Relaxed surfaces of Fe12SiB5 (Immm)

Miller indices refer to the conventional cell with roughly a = 6.6 Å, b = 6.8 Å, c = 7.5 Å. A slab's termination, or an adsorbate's site, needn't be the most stable one. Unless it was free, the lattice is the bulk crystal's, which may come from another functional.

A (111) slab with O added as an adsorbate (B25Fe60OSi5, net moment 116 μB), relaxed in RPBE with the first 46 atoms held:
91
Lattice="9.564 0 0 4.6123 8.9958 0 0 0 23.3495" pbc="T T F"
B 1.761 2.367 5.845
B 7.438 1.134 5.957
Fe 10.985 8.419 6.027
Fe 6.832 6.828 6.126
Fe 10.552 4.259 6.237
Fe 9.25 2.05 6.345
Fe 3.416 3.682 6.265
Fe 5.729 4.383 6.285
Si 9.532 6.473 6.256
Fe 1.626 0.402 6.429
B 3.25 1.661 6.444
Fe 13.437 8.449 6.423
Fe 5.401 1.794 6.581
B 7.27 2.757 6.597
B 4.635 6.401 6.555
Fe 8.164 4.602 6.845
Fe 12.091 6.246 6.811
Fe 8.63 8.736 6.793
Fe 1.639 2.572 7.903
B 2.485 4.432 7.924
B 6.547 5.528 7.874
Fe 7.228 0.957 8.038
Fe 5.759 7.506 8.112
Fe 4.399 5.223 8.303
Fe 8.179 6.829 8.298
Fe 10.523 7.635 8.251
Si 9.754 0.684 8.389
B 5.03 0.646 8.478
Fe 4.023 2.641 8.476
Fe 6.408 3.5 8.463
Fe 10.104 5.105 8.557
Fe 8.824 2.933 8.681
Fe 2.746 0.447 8.81
B 7.939 4.847 8.94
B 12.038 5.949 8.893
Fe 12.957 7.786 8.878
Fe 6.343 5.818 9.924
B 7.254 7.648 9.94
B 11.338 8.772 9.857
Fe 2.38 4.151 10.028
Fe 5.924 1.715 10.171
Fe 8.339 1.054 10.328
Fe 1.124 1.895 10.286
Fe 9.182 8.493 10.305
Si 4.952 3.918 10.425
B 9.734 3.918 10.425
Fe 11.126 6.787 10.517
Fe 5.329 8.335 10.55
Fe 8.776 5.942 10.561
Fe 3.981 6.123 10.681
Fe 7.518 3.672 10.821
B 2.634 0.193 10.897
Fe 3.558 2.026 10.92
B 12.73 8.066 10.98
B 1.975 2.996 11.908
Fe 6.505 0.05 11.987
B 7.428 1.871 11.981
Fe 7.148 7.384 12.042
Fe 10.657 4.912 12.166
Fe 9.363 2.73 12.279
Fe 3.514 4.325 12.396
Fe 5.894 5.169 12.37
B 4.91 7.192 12.391
Si 9.724 7.154 12.458
Fe 8.956 0.186 12.594
Fe 1.735 1.019 12.558
Fe 5.49 2.583 12.599
Fe 4.101 0.325 12.67
Fe 12.272 6.877 12.795
B 7.433 3.402 12.92
Fe 8.273 5.268 12.936
B 3.363 2.325 12.993
Fe 1.711 3.258 13.989
Fe 7.456 1.615 14.077
Fe 5.91 8.115 14.089
B 2.63 5.106 14.2
Fe 4.527 6.041 14.253
B 6.662 6.17 14.387
Fe 8.29 7.46 14.398
Fe 10.739 8.392 14.398
Fe 10.232 5.825 14.498
Si 9.924 1.37 14.593
Fe 4.106 3.542 14.64
Fe 8.934 3.598 14.617
Fe 6.519 4.116 14.584
Fe 2.973 1.056 14.764
Fe 13.144 8.394 14.833
B 12.069 6.702 14.891
B 5.741 1.974 15.035
B 8.157 5.485 14.991
O 4.614 1.871 15.769
